Relaxed structures from a DFT study of atomic H adsorbed on Mo(110) precovered with 10.7 F per nm²

They can include metastable forms and reference structures, such as a clean host or a free molecule. Learned potentials proposed many of the starting structures, and made any amorphous part.

A slab (F12Mo64), relaxed in rev-vdW-DF2 with the first 32 atoms held:
76
Lattice="10.9074 0 0 -3.6358 10.2836 0 0 0 22.5" pbc="T T F"
Mo 0 0 6
Mo 2.727 0 6
Mo 5.454 0 6
Mo 8.181 0 6
Mo -0.909 2.571 6
Mo 1.818 2.571 6
Mo 4.545 2.571 6
Mo 7.272 2.571 6
Mo -1.818 5.142 6
Mo 0.909 5.142 6
Mo 3.636 5.142 6
Mo 6.363 5.142 6
Mo -2.727 7.713 6
Mo 0 7.713 6
Mo 2.727 7.713 6
Mo 5.454 7.713 6
Mo 0.909 1.285 8.226
Mo 3.636 1.285 8.226
Mo 6.363 1.285 8.226
Mo 9.089 1.285 8.226
Mo 0 3.856 8.226
Mo 2.727 3.856 8.226
Mo 5.454 3.856 8.226
Mo 8.181 3.856 8.226
Mo -0.909 6.427 8.226
Mo 1.818 6.427 8.226
Mo 4.545 6.427 8.226
Mo 7.272 6.427 8.226
Mo -1.818 8.998 8.226
Mo 0.909 8.998 8.226
Mo 3.636 8.998 8.226
Mo 6.363 8.998 8.226
Mo -1.801 5.13 10.417
Mo 3.652 5.13 10.417
Mo -3.619 10.272 10.417
Mo 1.835 10.272 10.417
Mo 8.196 -0.001 10.479
Mo -0.903 2.557 10.479
Mo 1.83 2.562 10.485
Mo 4.551 2.557 10.479
Mo 7.283 2.562 10.485
Mo 0.924 5.141 10.479
Mo 6.377 5.141 10.479
Mo -2.721 7.699 10.479
Mo 0.012 7.704 10.485
Mo 2.733 7.699 10.479
Mo 5.466 7.704 10.485
Mo -0.894 10.282 10.479
Mo 0.92 1.24 12.64
Mo 6.374 1.24 12.64
Mo 0.015 3.845 12.635
Mo 5.469 3.846 12.635
Mo 2.774 3.861 12.64
Mo 8.228 3.861 12.64
Mo -0.897 6.381 12.64
Mo 4.556 6.381 12.64
Mo -1.802 8.988 12.635
Mo 0.956 9.003 12.64
Mo 3.651 8.987 12.635
Mo 6.41 9.003 12.64
Mo 3.859 1.128 12.67
Mo 9.312 1.128 12.67
Mo 2.041 6.27 12.67
Mo 7.495 6.27 12.67
F 2.165 0.424 14.135
F 7.619 0.425 14.135
F 1.291 2.944 14.056
F 6.745 2.944 14.056
F 3.958 2.959 14.134
F 9.412 2.96 14.134
F 0.347 5.567 14.135
F 5.802 5.566 14.135
F -0.527 8.086 14.056
F 2.14 8.102 14.134
F 4.927 8.085 14.056
F 7.594 8.101 14.135

A slab (F12Mo64), relaxed in rev-vdW-DF2 with the first 32 atoms held:
76
Lattice="10.9074 0 0 -3.6358 10.2836 0 0 0 22.5" pbc="T T F"
Mo 0 0 6
Mo 2.727 0 6
Mo 5.454 0 6
Mo 8.181 0 6
Mo -0.909 2.571 6
Mo 1.818 2.571 6
Mo 4.545 2.571 6
Mo 7.272 2.571 6
Mo -1.818 5.142 6
Mo 0.909 5.142 6
Mo 3.636 5.142 6
Mo 6.363 5.142 6
Mo -2.727 7.713 6
Mo 0 7.713 6
Mo 2.727 7.713 6
Mo 5.454 7.713 6
Mo 0.909 1.285 8.226
Mo 3.636 1.285 8.226
Mo 6.363 1.285 8.226
Mo 9.089 1.285 8.226
Mo 0 3.856 8.226
Mo 2.727 3.856 8.226
Mo 5.454 3.856 8.226
Mo 8.181 3.856 8.226
Mo -0.909 6.427 8.226
Mo 1.818 6.427 8.226
Mo 4.545 6.427 8.226
Mo 7.272 6.427 8.226
Mo -1.818 8.998 8.226
Mo 0.909 8.998 8.226
Mo 3.636 8.998 8.226
Mo 6.363 8.998 8.226
Mo 4.562 2.557 10.428
Mo -1.8 5.128 10.428
Mo 2.745 7.699 10.428
Mo -3.618 10.27 10.428
Mo 10.002 2.548 10.465
Mo 1.829 2.563 10.476
Mo 7.28 2.561 10.494
Mo 0.917 5.132 10.494
Mo 3.639 5.119 10.464
Mo 6.374 5.134 10.476
Mo 0.011 7.705 10.477
Mo 5.462 7.702 10.494
Mo 8.184 7.69 10.465
Mo -0.901 10.274 10.494
Mo 1.821 10.261 10.464
Mo 4.556 10.275 10.476
Mo 0.916 1.275 12.641
Mo 3.727 1.281 12.616
Mo 6.372 1.342 12.645
Mo 5.461 3.846 12.64
Mo 0.009 3.913 12.645
Mo 8.271 3.852 12.617
Mo -0.902 6.416 12.641
Mo 1.909 6.423 12.616
Mo 4.554 6.485 12.645
Mo 3.643 8.987 12.641
Mo 6.454 8.993 12.616
Mo -1.809 9.056 12.645
Mo 9.304 1.131 12.663
Mo 2.941 3.702 12.663
Mo 7.485 6.272 12.663
Mo 1.123 8.844 12.663
F 4.819 0.272 14.134
F 2.105 0.392 14.133
F 7.648 0.417 14.064
F 9.364 2.843 14.134
F 1.285 2.989 14.064
F 6.651 2.963 14.132
F 3.001 5.414 14.134
F 0.287 5.534 14.132
F 5.829 5.559 14.064
F 7.547 7.985 14.133
F -0.533 8.13 14.064
F 4.833 8.105 14.132

A slab (F12Mo64), relaxed in rev-vdW-DF2 with the first 32 atoms held:
76
Lattice="10.9074 0 0 -3.6358 10.2836 0 0 0 22.5" pbc="T T F"
Mo 0 0 6
Mo 2.727 0 6
Mo 5.454 0 6
Mo 8.181 0 6
Mo -0.909 2.571 6
Mo 1.818 2.571 6
Mo 4.545 2.571 6
Mo 7.272 2.571 6
Mo -1.818 5.142 6
Mo 0.909 5.142 6
Mo 3.636 5.142 6
Mo 6.363 5.142 6
Mo -2.727 7.713 6
Mo 0 7.713 6
Mo 2.727 7.713 6
Mo 5.454 7.713 6
Mo 0.909 1.285 8.226
Mo 3.636 1.285 8.226
Mo 6.363 1.285 8.226
Mo 9.089 1.285 8.226
Mo 0 3.856 8.226
Mo 2.727 3.856 8.226
Mo 5.454 3.856 8.226
Mo 8.181 3.856 8.226
Mo -0.909 6.427 8.226
Mo 1.818 6.427 8.226
Mo 4.545 6.427 8.226
Mo 7.272 6.427 8.226
Mo -1.818 8.998 8.226
Mo 0.909 8.998 8.226
Mo 3.636 8.998 8.226
Mo 6.363 8.998 8.226
Mo -1.8 5.121 10.423
Mo 3.654 5.12 10.424
Mo 2.73 7.696 10.446
Mo 8.184 7.696 10.447
Mo -3.63 10.279 10.414
Mo 1.823 10.28 10.414
Mo -0.904 2.553 10.49
Mo 1.821 2.566 10.491
Mo 4.551 2.553 10.489
Mo 7.274 2.566 10.492
Mo 0.895 5.139 10.465
Mo 6.349 5.139 10.466
Mo 0.011 7.714 10.495
Mo 5.466 7.714 10.495
Mo -0.892 10.275 10.502
Mo 4.561 10.275 10.501
Mo 2.655 3.878 12.621
Mo 8.107 3.877 12.622
Mo 2.021 6.349 12.617
Mo 7.474 6.348 12.617
Mo -1.841 9.075 12.574
Mo 3.613 9.075 12.574
Mo 3.857 1.134 12.666
Mo 9.312 1.135 12.665
Mo 0.882 1.264 12.665
Mo 6.335 1.264 12.666
Mo 0.059 3.941 12.696
Mo 5.513 3.941 12.698
Mo -0.953 6.384 12.678
Mo 4.501 6.386 12.679
Mo 1.039 8.941 12.695
Mo 6.492 8.941 12.695
F 3.904 2.919 14.042
F 9.357 2.917 14.043
F -0.697 8.082 14.032
F 4.759 8.084 14.032
F 2.175 0.411 14.109
F 7.628 0.41 14.107
F 1.235 2.9 14.116
F 6.688 2.899 14.118
F -0.234 5.314 14.3
F 5.219 5.315 14.301
F 1.746 7.63 14.259
F 7.2 7.63 14.259

A slab (F12Mo64), relaxed in rev-vdW-DF2 with the first 32 atoms held:
76
Lattice="10.9074 0 0 -3.6358 10.2836 0 0 0 22.5" pbc="T T F"
Mo 0 0 6
Mo 2.727 0 6
Mo 5.454 0 6
Mo 8.181 0 6
Mo -0.909 2.571 6
Mo 1.818 2.571 6
Mo 4.545 2.571 6
Mo 7.272 2.571 6
Mo -1.818 5.142 6
Mo 0.909 5.142 6
Mo 3.636 5.142 6
Mo 6.363 5.142 6
Mo -2.727 7.713 6
Mo 0 7.713 6
Mo 2.727 7.713 6
Mo 5.454 7.713 6
Mo 0.909 1.285 8.226
Mo 3.636 1.285 8.226
Mo 6.363 1.285 8.226
Mo 9.089 1.285 8.226
Mo 0 3.856 8.226
Mo 2.727 3.856 8.226
Mo 5.454 3.856 8.226
Mo 8.181 3.856 8.226
Mo -0.909 6.427 8.226
Mo 1.818 6.427 8.226
Mo 4.545 6.427 8.226
Mo 7.272 6.427 8.226
Mo -1.818 8.998 8.226
Mo 0.909 8.998 8.226
Mo 3.636 8.998 8.226
Mo 6.363 8.998 8.226
Mo 4.546 2.552 10.431
Mo -1.811 5.131 10.417
Mo 3.629 5.12 10.445
Mo 2.721 7.702 10.437
Mo -3.629 10.275 10.416
Mo 1.819 10.28 10.42
Mo 9.987 2.538 10.459
Mo 1.819 2.568 10.484
Mo 7.285 2.559 10.507
Mo 0.914 5.129 10.543
Mo 6.387 5.121 10.475
Mo 0.027 7.702 10.503
Mo 5.466 7.706 10.49
Mo 8.186 7.694 10.468
Mo -0.904 10.269 10.473
Mo 4.55 10.271 10.499
Mo 3.775 1.198 12.605
Mo 0.919 1.283 12.64
Mo -0.032 3.896 12.612
Mo 5.398 3.896 12.634
Mo -0.944 6.393 12.647
Mo 4.55 6.49 12.594
Mo 6.474 9.007 12.642
Mo -1.813 9.102 12.611
Mo 3.609 9.054 12.589
Mo 9.318 1.184 12.69
Mo 6.265 1.306 12.661
Mo 2.925 3.837 12.704
Mo 8.267 3.83 12.657
Mo 7.482 6.263 12.678
Mo 1.027 8.918 12.671
Mo 2.067 6.444 12.786
F 1.226 2.923 14.02
F -0.669 8.075 14.036
F 4.881 8.156 14.027
F 7.553 0.387 14.066
F 2.192 0.474 14.136
F 6.639 2.976 14.062
F 5.768 5.577 14.072
F 7.496 7.903 14.145
F 9.181 2.691 14.228
F 0.067 5.394 14.154
F 2.674 5.117 14.344
F 1.82 7.839 14.341

A slab (F12HMo64), relaxed in rev-vdW-DF2 with the first 32 atoms held:
77
Lattice="10.9074 0 0 -3.6358 10.2836 0 0 0 22.5" pbc="T T F"
Mo 0 0 6
Mo 2.727 0 6
Mo 5.454 0 6
Mo 8.181 0 6
Mo -0.909 2.571 6
Mo 1.818 2.571 6
Mo 4.545 2.571 6
Mo 7.272 2.571 6
Mo -1.818 5.142 6
Mo 0.909 5.142 6
Mo 3.636 5.142 6
Mo 6.363 5.142 6
Mo -2.727 7.713 6
Mo 0 7.713 6
Mo 2.727 7.713 6
Mo 5.454 7.713 6
Mo 0.909 1.285 8.226
Mo 3.636 1.285 8.226
Mo 6.363 1.285 8.226
Mo 9.089 1.285 8.226
Mo 0 3.856 8.226
Mo 2.727 3.856 8.226
Mo 5.454 3.856 8.226
Mo 8.181 3.856 8.226
Mo -0.909 6.427 8.226
Mo 1.818 6.427 8.226
Mo 4.545 6.427 8.226
Mo 7.272 6.427 8.226
Mo -1.818 8.998 8.226
Mo 0.909 8.998 8.226
Mo 3.636 8.998 8.226
Mo 6.363 8.998 8.226
Mo 9.996 2.557 10.45
Mo -1.816 5.14 10.422
Mo 3.647 5.138 10.415
Mo -3.621 10.264 10.415
Mo 1.834 10.266 10.429
Mo 4.552 2.546 10.459
Mo 1.839 2.561 10.49
Mo 7.281 2.568 10.493
Mo 0.928 5.131 10.486
Mo 6.376 5.135 10.506
Mo 0.005 7.707 10.478
Mo 2.731 7.698 10.489
Mo 5.466 7.707 10.496
Mo 8.183 7.695 10.474
Mo -0.905 10.279 10.464
Mo 4.541 10.282 10.47
Mo 0.894 1.243 12.622
Mo 9.305 1.203 12.634
Mo -0.009 3.921 12.55
Mo 5.448 3.927 12.586
Mo 0.88 8.975 12.609
Mo 6.337 9.035 12.646
Mo 3.853 1.17 12.683
Mo 6.327 1.248 12.677
Mo 2.846 3.807 12.671
Mo 8.312 3.777 12.701
Mo 2.042 6.25 12.675
Mo 7.459 6.327 12.67
Mo -0.87 6.414 12.657
Mo 4.524 6.393 12.666
Mo -1.799 8.989 12.654
Mo 3.702 9.088 12.691
H 8.625 5.434 13.825
F 1.166 2.944 14.004
F 6.584 2.935 14.045
F 2.124 8.046 14.046
F 2.055 0.363 14.12
F 5.755 5.534 14.133
F 0.437 5.604 14.122
F -0.559 8.103 14.111
F 4.903 8.05 14.091
F 7.571 8.183 14.126
F 3.686 2.627 14.241
F 7.056 0.171 14.297
F 9.052 2.475 14.27

A slab (F12HMo64), relaxed in rev-vdW-DF2 with the first 32 atoms held:
77
Lattice="10.9074 0 0 -3.6358 10.2836 0 0 0 22.5" pbc="T T F"
Mo 0 0 6
Mo 2.727 0 6
Mo 5.454 0 6
Mo 8.181 0 6
Mo -0.909 2.571 6
Mo 1.818 2.571 6
Mo 4.545 2.571 6
Mo 7.272 2.571 6
Mo -1.818 5.142 6
Mo 0.909 5.142 6
Mo 3.636 5.142 6
Mo 6.363 5.142 6
Mo -2.727 7.713 6
Mo 0 7.713 6
Mo 2.727 7.713 6
Mo 5.454 7.713 6
Mo 0.909 1.285 8.226
Mo 3.636 1.285 8.226
Mo 6.363 1.285 8.226
Mo 9.089 1.285 8.226
Mo 0 3.856 8.226
Mo 2.727 3.856 8.226
Mo 5.454 3.856 8.226
Mo 8.181 3.856 8.226
Mo -0.909 6.427 8.226
Mo 1.818 6.427 8.226
Mo 4.545 6.427 8.226
Mo 7.272 6.427 8.226
Mo -1.818 8.998 8.226
Mo 0.909 8.998 8.226
Mo 3.636 8.998 8.226
Mo 6.363 8.998 8.226
Mo 1.833 2.559 10.412
Mo 7.264 2.568 10.419
Mo 6.364 5.155 10.447
Mo 0.015 7.686 10.417
Mo 5.464 7.696 10.432
Mo -0.91 10.262 10.448
Mo 4.532 10.277 10.443
Mo 5.453 0.009 10.519
Mo -0.88 2.55 10.478
Mo -1.813 5.134 10.452
Mo 0.934 5.12 10.484
Mo 3.654 5.136 10.505
Mo 2.705 7.716 10.472
Mo 8.163 7.716 10.464
Mo -3.626 10.28 10.504
Mo 4.566 2.564 10.553
Mo 3.596 1.333 12.609
Mo 9.042 1.365 12.584
Mo 8.184 3.888 12.551
Mo -0.965 6.439 12.59
Mo 4.491 6.449 12.622
Mo -1.618 8.892 12.632
Mo 3.817 8.967 12.622
Mo 1 1.222 12.668
Mo 0.212 3.712 12.655
Mo 2.655 3.803 12.711
Mo 5.691 3.838 12.697
Mo 1.897 6.514 12.702
Mo 7.358 6.45 12.684
Mo 0.825 8.945 12.696
Mo 6.272 8.973 12.68
Mo 6.552 1.316 12.8
H 8.58 5.492 13.736
F 10.222 0.406 14.034
F 0.228 5.47 14.046
F 4.664 0.271 14.056
F 9.429 3.058 14.064
F 3.047 5.426 14.118
F 5.682 5.571 14.114
F 7.136 7.934 14.238
F -1.89 10.225 14.233
F 3.439 2.687 14.254
F 1.53 7.847 14.306
F 3.481 10.131 14.3
F 6.12 2.607 14.383

A slab (F12HMo64), relaxed in rev-vdW-DF2 with the first 32 atoms held:
77
Lattice="10.9074 0 0 -3.6358 10.2836 0 0 0 22.5" pbc="T T F"
Mo 0 0 6
Mo 2.727 0 6
Mo 5.454 0 6
Mo 8.181 0 6
Mo -0.909 2.571 6
Mo 1.818 2.571 6
Mo 4.545 2.571 6
Mo 7.272 2.571 6
Mo -1.818 5.142 6
Mo 0.909 5.142 6
Mo 3.636 5.142 6
Mo 6.363 5.142 6
Mo -2.727 7.713 6
Mo 0 7.713 6
Mo 2.727 7.713 6
Mo 5.454 7.713 6
Mo 0.909 1.285 8.226
Mo 3.636 1.285 8.226
Mo 6.363 1.285 8.226
Mo 9.089 1.285 8.226
Mo 0 3.856 8.226
Mo 2.727 3.856 8.226
Mo 5.454 3.856 8.226
Mo 8.181 3.856 8.226
Mo -0.909 6.427 8.226
Mo 1.818 6.427 8.226
Mo 4.545 6.427 8.226
Mo 7.272 6.427 8.226
Mo -1.818 8.998 8.226
Mo 0.909 8.998 8.226
Mo 3.636 8.998 8.226
Mo 6.363 8.998 8.226
Mo 7.258 2.556 10.444
Mo 0.927 5.135 10.415
Mo 6.354 5.137 10.419
Mo 5.47 7.713 10.43
Mo -0.896 10.265 10.429
Mo 4.544 10.269 10.41
Mo 5.442 -0.001 10.488
Mo 1.822 2.544 10.463
Mo -0.893 2.558 10.494
Mo 4.547 2.574 10.521
Mo -1.801 5.127 10.478
Mo 3.65 5.133 10.53
Mo -2.719 7.705 10.486
Mo 0.018 7.697 10.492
Mo 2.736 7.716 10.485
Mo -3.631 10.28 10.466
Mo 6.549 1.258 12.622
Mo 9.034 1.257 12.624
Mo 0.084 3.813 12.633
Mo 2.708 3.927 12.614
Mo 8.12 3.958 12.584
Mo 4.727 6.396 12.621
Mo 7.304 6.454 12.597
Mo -1.797 8.979 12.622
Mo 3.669 8.968 12.619
Mo 6.339 9.023 12.636
Mo 1.099 1.136 12.675
Mo 3.559 1.224 12.701
Mo -0.663 6.261 12.669
Mo 1.784 6.391 12.716
Mo 0.985 9.091 12.708
Mo 5.648 3.854 12.792
H 4.904 8.089 13.749
F 3.808 2.856 14.041
F 9.331 2.968 13.998
F 10.282 0.41 14.096
F 8.57 5.607 14.079
F -0.615 8 14.078
F 2.193 8.078 14.12
F 7.613 8.118 14.07
F 0.975 2.666 14.186
F 4.302 0.15 14.316
F 6.272 2.424 14.317
F 5.223 5.221 14.337
F 2.517 5.263 14.275

A slab (F12HMo64), relaxed in rev-vdW-DF2 with the first 32 atoms held:
77
Lattice="10.9074 0 0 -3.6358 10.2836 0 0 0 22.5" pbc="T T F"
Mo 0 0 6
Mo 2.727 0 6
Mo 5.454 0 6
Mo 8.181 0 6
Mo -0.909 2.571 6
Mo 1.818 2.571 6
Mo 4.545 2.571 6
Mo 7.272 2.571 6
Mo -1.818 5.142 6
Mo 0.909 5.142 6
Mo 3.636 5.142 6
Mo 6.363 5.142 6
Mo -2.727 7.713 6
Mo 0 7.713 6
Mo 2.727 7.713 6
Mo 5.454 7.713 6
Mo 0.909 1.285 8.226
Mo 3.636 1.285 8.226
Mo 6.363 1.285 8.226
Mo 9.089 1.285 8.226
Mo 0 3.856 8.226
Mo 2.727 3.856 8.226
Mo 5.454 3.856 8.226
Mo 8.181 3.856 8.226
Mo -0.909 6.427 8.226
Mo 1.818 6.427 8.226
Mo 4.545 6.427 8.226
Mo 7.272 6.427 8.226
Mo -1.818 8.998 8.226
Mo 0.909 8.998 8.226
Mo 3.636 8.998 8.226
Mo 6.363 8.998 8.226
Mo 1.845 2.553 10.434
Mo 7.3 2.551 10.429
Mo 0.019 7.71 10.448
Mo 2.742 7.699 10.429
Mo 0.004 0.009 10.473
Mo 5.454 0.003 10.47
Mo 8.206 0 10.483
Mo -0.886 2.569 10.482
Mo 4.569 2.562 10.465
Mo -1.807 5.141 10.464
Mo 0.928 5.132 10.471
Mo 3.645 5.125 10.482
Mo 6.356 5.139 10.465
Mo 5.484 7.702 10.493
Mo 8.168 7.71 10.457
Mo -0.908 10.276 10.504
Mo 3.616 8.914 12.521
Mo 0.231 3.747 12.644
Mo 2.784 3.802 12.622
Mo 8.183 3.852 12.578
Mo 1.843 6.407 12.629
Mo -0.928 6.46 12.612
Mo -1.798 8.938 12.568
Mo 1.102 8.863 12.648
Mo 9.052 1.172 12.699
Mo 0.918 1.307 12.654
Mo 3.652 1.303 12.663
Mo 6.411 1.317 12.695
Mo 5.666 3.717 12.651
Mo 4.503 6.37 12.653
Mo 7.393 6.39 12.72
Mo 6.49 8.964 12.715
H 8.623 5.46 13.759
F 9.498 3.069 14.039
F 4.928 0.348 14.068
F 2.197 0.516 14.113
F 0.303 5.528 14.068
F 5.752 5.465 14.075
F 3.025 5.56 14.146
F 4.765 8.149 14.088
F -0.491 8.233 14.098
F 10.387 0.431 14.164
F 4.018 3.03 14.157
F 7.679 0.974 14.312
F 7.301 7.828 14.3

A slab (F12HMo64), relaxed in rev-vdW-DF2 with the first 32 atoms held:
77
Lattice="10.9074 0 0 -3.6358 10.2836 0 0 0 22.5" pbc="T T F"
Mo 0 0 6
Mo 2.727 0 6
Mo 5.454 0 6
Mo 8.181 0 6
Mo -0.909 2.571 6
Mo 1.818 2.571 6
Mo 4.545 2.571 6
Mo 7.272 2.571 6
Mo -1.818 5.142 6
Mo 0.909 5.142 6
Mo 3.636 5.142 6
Mo 6.363 5.142 6
Mo -2.727 7.713 6
Mo 0 7.713 6
Mo 2.727 7.713 6
Mo 5.454 7.713 6
Mo 0.909 1.285 8.226
Mo 3.636 1.285 8.226
Mo 6.363 1.285 8.226
Mo 9.089 1.285 8.226
Mo 0 3.856 8.226
Mo 2.727 3.856 8.226
Mo 5.454 3.856 8.226
Mo 8.181 3.856 8.226
Mo -0.909 6.427 8.226
Mo 1.818 6.427 8.226
Mo 4.545 6.427 8.226
Mo 7.272 6.427 8.226
Mo -1.818 8.998 8.226
Mo 0.909 8.998 8.226
Mo 3.636 8.998 8.226
Mo 6.363 8.998 8.226
Mo -1.807 5.132 10.449
Mo 0.917 5.133 10.431
Mo 6.371 5.131 10.415
Mo -0.922 10.278 10.424
Mo 4.562 10.274 10.418
Mo -0.876 2.558 10.5
Mo 1.825 2.575 10.452
Mo 4.552 2.569 10.485
Mo 7.293 2.555 10.473
Mo 3.645 5.135 10.472
Mo -0.015 7.701 10.451
Mo 2.747 7.698 10.489
Mo 5.446 7.684 10.462
Mo 8.179 7.714 10.496
Mo -3.615 10.268 10.548
Mo 1.84 10.269 10.487
Mo 3.686 1.299 12.587
Mo 0.007 3.883 12.644
Mo 2.735 3.868 12.647
Mo 8.198 3.862 12.64
Mo 1.811 6.414 12.614
Mo 7.291 6.36 12.601
Mo 3.717 8.941 12.642
Mo 6.316 9.022 12.631
Mo 0.839 9.053 12.567
Mo 1.135 1.239 12.688
Mo 6.624 1.152 12.672
Mo 9.08 1.218 12.702
Mo 5.486 3.891 12.652
Mo 4.725 6.288 12.673
Mo -0.748 6.359 12.661
Mo -1.657 9.011 12.794
H 8.546 5.465 13.709
F 7.471 7.96 14.029
F 2.061 8.125 14.012
F 4.984 0.477 14.052
F 6.68 2.931 14.119
F 9.44 2.913 14.089
F 1.203 3.012 14.148
F 4.011 2.958 14.064
F 2.94 5.499 14.131
F 4.625 7.793 14.203
F 9.846 0.123 14.272
F -0.902 7.662 14.308
F 1.608 0.049 14.377

A slab (F12Mo64), relaxed in rev-vdW-DF2 with the first 32 atoms held:
76
Lattice="10.9074 0 0 -3.6358 10.2836 0 0 0 22.5" pbc="T T F"
Mo 0 0 6
Mo 2.727 0 6
Mo 5.454 0 6
Mo 8.181 0 6
Mo -0.909 2.571 6
Mo 1.818 2.571 6
Mo 4.545 2.571 6
Mo 7.272 2.571 6
Mo -1.818 5.142 6
Mo 0.909 5.142 6
Mo 3.636 5.142 6
Mo 6.363 5.142 6
Mo -2.727 7.713 6
Mo 0 7.713 6
Mo 2.727 7.713 6
Mo 5.454 7.713 6
Mo 0.909 1.285 8.226
Mo 3.636 1.285 8.226
Mo 6.363 1.285 8.226
Mo 9.089 1.285 8.226
Mo 0 3.856 8.226
Mo 2.727 3.856 8.226
Mo 5.454 3.856 8.226
Mo 8.181 3.856 8.226
Mo -0.909 6.427 8.226
Mo 1.818 6.427 8.226
Mo 4.545 6.427 8.226
Mo 7.272 6.427 8.226
Mo -1.818 8.998 8.226
Mo 0.909 8.998 8.226
Mo 3.636 8.998 8.226
Mo 6.363 8.998 8.226
Mo 1.835 2.558 10.412
Mo 7.269 2.571 10.429
Mo -1.804 5.126 10.438
Mo 6.369 5.157 10.44
Mo 0.009 7.68 10.439
Mo 5.458 7.7 10.429
Mo 4.524 10.278 10.441
Mo 5.451 0.007 10.523
Mo -0.879 2.544 10.475
Mo 0.937 5.12 10.484
Mo 3.659 5.135 10.504
Mo 2.706 7.717 10.478
Mo 8.175 7.711 10.455
Mo -3.621 10.271 10.498
Mo -0.913 10.256 10.456
Mo 4.563 2.566 10.56
Mo 8.186 3.921 12.54
Mo 3.589 1.326 12.618
Mo 9.047 1.342 12.579
Mo -0.978 6.407 12.573
Mo 7.397 6.363 12.649
Mo 4.499 6.486 12.628
Mo 3.814 8.97 12.642
Mo 6.267 9.016 12.634
Mo 1 1.23 12.654
Mo 0.202 3.72 12.661
Mo 2.654 3.813 12.711
Mo 5.699 3.841 12.703
Mo 1.917 6.509 12.698
Mo -1.638 8.854 12.676
Mo 0.816 8.948 12.694
Mo 6.557 1.314 12.793
F 10.256 0.437 14.042
F 9.41 3.09 14.049
F 4.624 0.254 14.076
F 0.159 5.45 14.057
F 3.065 5.417 14.124
F 5.755 5.66 14.112
F 7.398 8.03 14.093
F 1.816 0.013 14.221
F 3.447 2.697 14.25
F 1.513 7.823 14.299
F 3.453 10.132 14.307
F 6.117 2.602 14.38
